Relaxed structures from a DFT study of these cases:
- Ag on Ru's site in RuAl (Pm-3m)
- Ag on Al's site in RuAl (Pm-3m)

They can include metastable forms and reference structures, such as a clean host or a free molecule. Learned potentials proposed many of the starting structures, and made any amorphous part.

A periodic cell (AgAl108Ru107), relaxed in r2SCAN:
216
Lattice="8.9509 8.9509 8.9509 -8.9509 8.9509 -8.9509 -8.9509 -8.9509 8.9509" pbc="T T T"
Al -7.397 7.397 -7.397
Ru -8.951 5.961 -5.961
Ru -5.961 8.951 -5.961
Ru -5.947 5.947 -5.947
Al -10.44 4.47 -4.47
Al -7.462 4.47 -4.47
Al -4.475 4.475 -4.475
Al -7.462 7.462 -4.481
Al -4.47 7.462 -4.47
Al -4.47 10.44 -4.47
Ru -11.934 2.981 -2.981
Ru -8.951 2.979 -2.979
Ru -5.968 2.981 -2.981
Ru -3.004 3.004 -3.004
Ru -8.951 5.967 -2.982
Ru -5.97 5.97 -2.983
Ru -2.981 5.968 -2.981
Ru -5.967 8.951 -2.982
Ru -2.979 8.951 -2.979
Ru -2.981 11.934 -2.981
Al -1.554 1.554 -1.554
Al -13.432 1.489 -1.489
Al -10.445 1.488 -1.488
Al -7.457 1.488 -1.488
Al -4.47 1.489 -1.489
Al -10.443 4.475 -1.492
Al -7.459 4.475 -1.492
Al -4.481 4.481 -1.489
Al -1.489 4.47 -1.489
Al -7.463 7.463 -1.494
Al -4.475 7.459 -1.492
Al -1.488 7.457 -1.488
Al -4.475 10.443 -1.492
Al -1.488 10.445 -1.488
Al -1.489 13.432 -1.489
Ru -14.96 0 0
Ru -11.942 0 0
Ru -8.951 0 0
Ru -5.96 0 0
Ru -2.942 0 0
Ag 0 0 0
Ru 0 2.942 0
Ru -11.933 2.984 0
Ru -8.951 2.985 0
Ru -5.969 2.984 0
Ru -2.99 2.99 0
Ru -8.951 5.966 0
Ru -5.972 5.972 0
Ru -2.984 5.969 0
Ru 0 5.96 0
Ru -5.966 8.951 0
Ru -2.985 8.951 0
Ru 0 8.951 0
Ru -2.984 11.933 0
Ru 0 11.942 0
Ru 0 14.96 0
Al -13.432 -1.489 1.489
Al -10.445 -1.488 1.488
Al -7.457 -1.488 1.488
Al -4.47 -1.489 1.489
Al -13.432 1.489 1.489
Al -10.445 1.488 1.488
Al -7.457 1.488 1.488
Al -4.47 1.489 1.489
Al -10.443 4.475 1.492
Al -7.459 4.475 1.492
Al -4.481 4.481 1.489
Al -1.489 4.47 1.489
Al 1.489 4.47 1.489
Al -7.463 7.463 1.494
Al -4.475 7.459 1.492
Al -1.488 7.457 1.488
Al 1.488 7.457 1.488
Al -4.475 10.443 1.492
Al -1.488 10.445 1.488
Al 1.488 10.445 1.488
Al -1.489 13.432 1.489
Al 1.489 13.432 1.489
Al -1.554 -1.554 1.554
Al -1.554 1.554 1.554
Al 1.554 1.554 1.554
Ru 0 0 2.942
Ru -11.934 -2.981 2.981
Ru -8.951 -2.979 2.979
Ru -5.968 -2.981 2.981
Ru -3.004 -3.004 3.004
Ru -11.933 0 2.984
Ru -8.951 0 2.985
Ru -5.969 0 2.984
Ru -2.99 0 2.99
Ru -11.934 2.981 2.981
Ru -8.951 2.979 2.979
Ru -5.968 2.981 2.981
Ru -3.004 3.004 3.004
Ru 0 2.99 2.99
Ru 3.004 3.004 3.004
Ru -8.951 5.967 2.982
Ru -5.97 5.97 2.983
Ru -2.981 5.968 2.981
Ru 0 5.969 2.984
Ru 2.981 5.968 2.981
Ru -5.967 8.951 2.982
Ru -2.979 8.951 2.979
Ru 0 8.951 2.985
Ru 2.979 8.951 2.979
Ru -2.981 11.934 2.981
Ru 0 11.933 2.984
Ru 2.981 11.934 2.981
Al -10.44 -4.47 4.47
Al -7.462 -4.47 4.47
Al -4.475 -4.475 4.475
Al -10.443 -1.492 4.475
Al -7.459 -1.492 4.475
Al -4.481 -1.489 4.481
Al -1.489 -1.489 4.47
Al -10.443 1.492 4.475
Al -7.459 1.492 4.475
Al -4.481 1.489 4.481
Al -1.489 1.489 4.47
Al 1.489 1.489 4.47
Al -10.44 4.47 4.47
Al -7.462 4.47 4.47
Al -4.475 4.475 4.475
Al -1.489 4.481 4.481
Al 1.489 4.481 4.481
Al 4.475 4.475 4.475
Al -7.462 7.462 4.481
Al -4.47 7.462 4.47
Al -1.492 7.459 4.475
Al 1.492 7.459 4.475
Al 4.47 7.462 4.47
Al -4.47 10.44 4.47
Al -1.492 10.443 4.475
Al 1.492 10.443 4.475
Al 4.47 10.44 4.47
Ru -5.947 -5.947 5.947
Ru -5.947 5.947 5.947
Ru 5.947 5.947 5.947
Ru -8.951 -5.961 5.961
Ru -8.951 -2.982 5.967
Ru -5.97 -2.983 5.97
Ru -2.981 -2.981 5.968
Ru -8.951 0 5.966
Ru -5.972 0 5.972
Ru -2.984 0 5.969
Ru 0 0 5.96
Ru -8.951 2.982 5.967
Ru -5.97 2.983 5.97
Ru -2.981 2.981 5.968
Ru 0 2.984 5.969
Ru 2.981 2.981 5.968
Ru -8.951 5.961 5.961
Ru -2.983 5.97 5.97
Ru 0 5.972 5.972
Ru 2.983 5.97 5.97
Ru -5.961 8.951 5.961
Ru -2.982 8.951 5.967
Ru 0 8.951 5.966
Ru 2.982 8.951 5.967
Ru 5.961 8.951 5.961
Al -7.397 -7.397 7.397
Al -7.397 7.397 7.397
Al 7.397 7.397 7.397
Al -7.462 -4.481 7.462
Al -4.47 -4.47 7.462
Al -7.463 -1.494 7.463
Al -4.475 -1.492 7.459
Al -1.488 -1.488 7.457
Al -7.463 1.494 7.463
Al -4.475 1.492 7.459
Al -1.488 1.488 7.457
Al 1.488 1.488 7.457
Al -7.462 4.481 7.462
Al -4.47 4.47 7.462
Al -1.492 4.475 7.459
Al 1.492 4.475 7.459
Al 4.47 4.47 7.462
Al -4.481 7.462 7.462
Al -1.494 7.463 7.463
Al 1.494 7.463 7.463
Al 4.481 7.462 7.462
Ru -5.961 -5.961 8.951
Ru -5.967 -2.982 8.951
Ru -2.979 -2.979 8.951
Ru -5.966 0 8.951
Ru -2.985 0 8.951
Ru 0 0 8.951
Ru -5.967 2.982 8.951
Ru -2.979 2.979 8.951
Ru 0 2.985 8.951
Ru 2.979 2.979 8.951
Ru -5.961 5.961 8.951
Ru -2.982 5.967 8.951
Ru 0 5.966 8.951
Ru 2.982 5.967 8.951
Ru 5.961 5.961 8.951
Al -4.47 -4.47 10.44
Al -4.475 -1.492 10.443
Al -1.488 -1.488 10.445
Al -4.475 1.492 10.443
Al -1.488 1.488 10.445
Al 1.488 1.488 10.445
Al -4.47 4.47 10.44
Al -1.492 4.475 10.443
Al 1.492 4.475 10.443
Al 4.47 4.47 10.44
Ru -2.981 -2.981 11.934
Ru -2.984 0 11.933
Ru 0 0 11.942
Ru -2.981 2.981 11.934
Ru 0 2.984 11.933
Ru 2.981 2.981 11.934
Al -1.489 -1.489 13.432
Al -1.489 1.489 13.432
Al 1.489 1.489 13.432
Ru 0 0 14.96

A periodic cell (AgAl107Ru108), relaxed in r2SCAN:
216
Lattice="8.9509 8.9509 8.9509 -8.9509 8.9509 -8.9509 -8.9509 -8.9509 8.9509" pbc="T T T"
Ru -8.956 5.968 -5.962
Ru -5.962 5.968 -5.962
Ru -5.944 8.928 -5.944
Al -10.443 4.474 -4.475
Al -7.459 4.475 -4.476
Al -4.475 4.474 -4.475
Al -4.461 7.445 -4.461
Al -7.459 7.451 -4.467
Al -4.467 10.443 -4.467
Ru -8.95 2.983 -2.984
Ru -5.968 2.983 -2.984
Ru -8.95 5.963 -2.979
Ru -5.968 5.963 -2.979
Ru -2.984 5.967 -2.984
Ru -5.962 8.946 -2.984
Ru -2.979 8.952 -2.979
Ru -2.979 11.934 -2.979
Al -10.443 1.492 -1.491
Al -7.459 1.492 -1.49
Al -4.476 1.492 -1.491
Al -10.442 4.476 -1.492
Al -7.459 4.473 -1.489
Al -4.476 4.476 -1.492
Al -1.506 4.49 -1.506
Al -7.459 7.46 -1.492
Al -4.475 7.459 -1.491
Al -1.492 7.46 -1.492
Al -4.476 10.443 -1.492
Al -1.489 10.443 -1.489
Al -1.492 13.425 -1.492
Ru -8.954 0.001 0.001
Ru -5.965 0.001 0.001
Ru -11.935 2.988 -0.005
Ru -8.954 2.983 0.001
Ru -5.965 2.983 0.001
Ru -2.983 2.988 -0.005
Ru -0.023 3.007 -0.023
Ru -8.95 5.967 0.001
Ru -5.968 5.967 0.001
Ru -2.988 5.972 0.001
Ru -0.005 5.967 -0.005
Ru 0.001 8.948 0.001
Ru -5.968 8.952 -0.003
Ru -2.984 8.952 0.001
Ru -2.984 11.933 0.001
Ru 0.001 11.937 0.001
Ru -0.005 14.918 -0.005
Al -10.443 -1.491 1.492
Al -7.459 -1.49 1.492
Al -4.476 -1.491 1.492
Al -13.418 1.492 1.492
Al -10.447 1.492 1.492
Al -7.459 1.492 1.492
Al -4.472 1.492 1.492
Al -1.5 1.492 1.492
Ag 1.492 1.492 1.492
Al -10.443 4.474 1.492
Al -7.459 4.474 1.492
Al -4.476 4.474 1.492
Al -1.5 4.484 1.492
Al 1.492 4.484 1.492
Al -7.459 7.461 1.492
Al -4.478 7.462 1.492
Al -1.491 7.459 1.492
Al 1.492 7.455 1.492
Al -4.477 10.443 1.492
Al -1.49 10.443 1.492
Al 1.492 10.443 1.492
Al -1.491 13.426 1.492
Al 1.492 13.43 1.492
Al 1.492 16.402 1.492
Ru -8.95 -2.984 2.983
Ru -5.968 -2.984 2.983
Ru -11.935 -0.005 2.988
Ru -8.954 0.001 2.983
Ru -5.965 0.001 2.983
Ru -2.983 -0.005 2.988
Ru -0.023 -0.023 3.007
Ru -11.935 2.988 2.988
Ru -8.954 2.983 2.983
Ru -5.965 2.983 2.983
Ru -2.983 2.988 2.988
Ru -0.023 3.007 3.007
Ru 3.007 3.007 3.007
Ru -8.95 5.967 2.983
Ru -5.968 5.967 2.983
Ru -2.988 5.972 2.983
Ru -0.005 5.967 2.988
Ru 2.988 5.967 2.988
Ru 0.001 8.948 2.983
Ru 2.983 8.948 2.983
Ru -5.968 8.952 2.986
Ru -2.984 8.952 2.983
Ru -2.984 11.933 2.983
Ru 0.001 11.937 2.983
Ru 2.983 11.937 2.983
Al -10.443 -4.475 4.474
Al -7.459 -4.476 4.475
Al -4.475 -4.475 4.474
Al -10.442 -1.492 4.476
Al -7.459 -1.489 4.473
Al -4.476 -1.492 4.476
Al -1.506 -1.506 4.49
Al -10.443 1.492 4.474
Al -7.459 1.492 4.474
Al -4.476 1.492 4.474
Al -1.5 1.492 4.484
Al 1.492 1.492 4.484
Al -10.442 4.476 4.476
Al -7.459 4.473 4.473
Al -4.476 4.476 4.476
Al -1.506 4.49 4.49
Al 1.492 4.484 4.484
Al 4.49 4.49 4.49
Al -7.459 7.46 4.475
Al -4.475 7.459 4.474
Al -1.492 7.46 4.476
Al 1.492 7.459 4.474
Al 4.476 7.46 4.476
Al -4.476 10.443 4.475
Al -1.489 10.443 4.473
Al 1.492 10.443 4.474
Al 4.473 10.443 4.473
Ru -8.956 -5.962 5.968
Ru -5.962 -5.962 5.968
Ru -8.95 -2.979 5.963
Ru -5.968 -2.979 5.963
Ru -2.984 -2.984 5.967
Ru -8.95 0.001 5.967
Ru -5.968 0.001 5.967
Ru -2.988 0.001 5.972
Ru -0.005 -0.005 5.967
Ru -8.95 2.983 5.967
Ru -5.968 2.983 5.967
Ru -2.988 2.983 5.972
Ru -0.005 2.988 5.967
Ru 2.988 2.988 5.967
Ru -8.95 5.963 5.963
Ru -5.968 5.963 5.963
Ru -2.984 5.967 5.967
Ru 0.001 5.972 5.972
Ru 2.983 5.972 5.972
Ru 5.967 5.967 5.967
Ru -5.962 8.946 5.968
Ru -2.979 8.952 5.963
Ru 0.001 8.952 5.967
Ru 2.983 8.952 5.967
Ru 5.963 8.952 5.963
Ru -2.979 11.934 5.963
Ru 5.963 11.934 5.963
Al -4.461 -4.461 7.445
Al -4.461 7.445 7.445
Al 7.445 7.445 7.445
Al -7.459 -4.467 7.451
Al -7.459 -1.492 7.46
Al -4.475 -1.491 7.459
Al -1.492 -1.492 7.46
Al -7.459 1.492 7.461
Al -4.478 1.492 7.462
Al -1.491 1.492 7.459
Al 1.492 1.492 7.455
Al -7.459 4.475 7.46
Al -4.475 4.474 7.459
Al -1.492 4.476 7.46
Al 1.492 4.474 7.459
Al 4.476 4.476 7.46
Al -7.459 7.451 7.451
Al -1.491 7.459 7.459
Al 1.492 7.462 7.462
Al 4.474 7.459 7.459
Al -4.467 10.443 7.451
Al 7.451 10.443 7.451
Ru -5.944 -5.944 8.928
Ru -5.962 -2.984 8.946
Ru 0.001 0.001 8.948
Ru 0.001 2.983 8.948
Ru 2.983 2.983 8.948
Ru -5.962 5.968 8.946
Ru -5.944 8.928 8.928
Ru -2.984 8.946 8.946
Ru 5.968 8.946 8.946
Ru 8.928 8.928 8.928
Ru -2.979 -2.979 8.952
Ru -5.968 -0.003 8.952
Ru -2.984 0.001 8.952
Ru -5.968 2.986 8.952
Ru -2.984 2.983 8.952
Ru -2.979 5.963 8.952
Ru 0.001 5.967 8.952
Ru 2.983 5.967 8.952
Ru 5.963 5.963 8.952
Al -4.467 -4.467 10.443
Al -4.476 -1.492 10.443
Al -1.489 -1.489 10.443
Al -4.477 1.492 10.443
Al -1.49 1.492 10.443
Al 1.492 1.492 10.443
Al -4.476 4.475 10.443
Al -1.489 4.473 10.443
Al 1.492 4.474 10.443
Al 4.473 4.473 10.443
Al -4.467 7.451 10.443
Al 7.451 7.451 10.443
Ru -2.979 -2.979 11.934
Ru -2.984 0.001 11.933
Ru 0.001 0.001 11.937
Ru -2.984 2.983 11.933
Ru 0.001 2.983 11.937
Ru 2.983 2.983 11.937
Ru -2.979 5.963 11.934
Ru 5.963 5.963 11.934
Al -1.492 -1.492 13.425
Al -1.491 1.492 13.426
Al 1.492 1.492 13.43
Ru -0.005 -0.005 14.918
Al 1.492 1.492 16.402
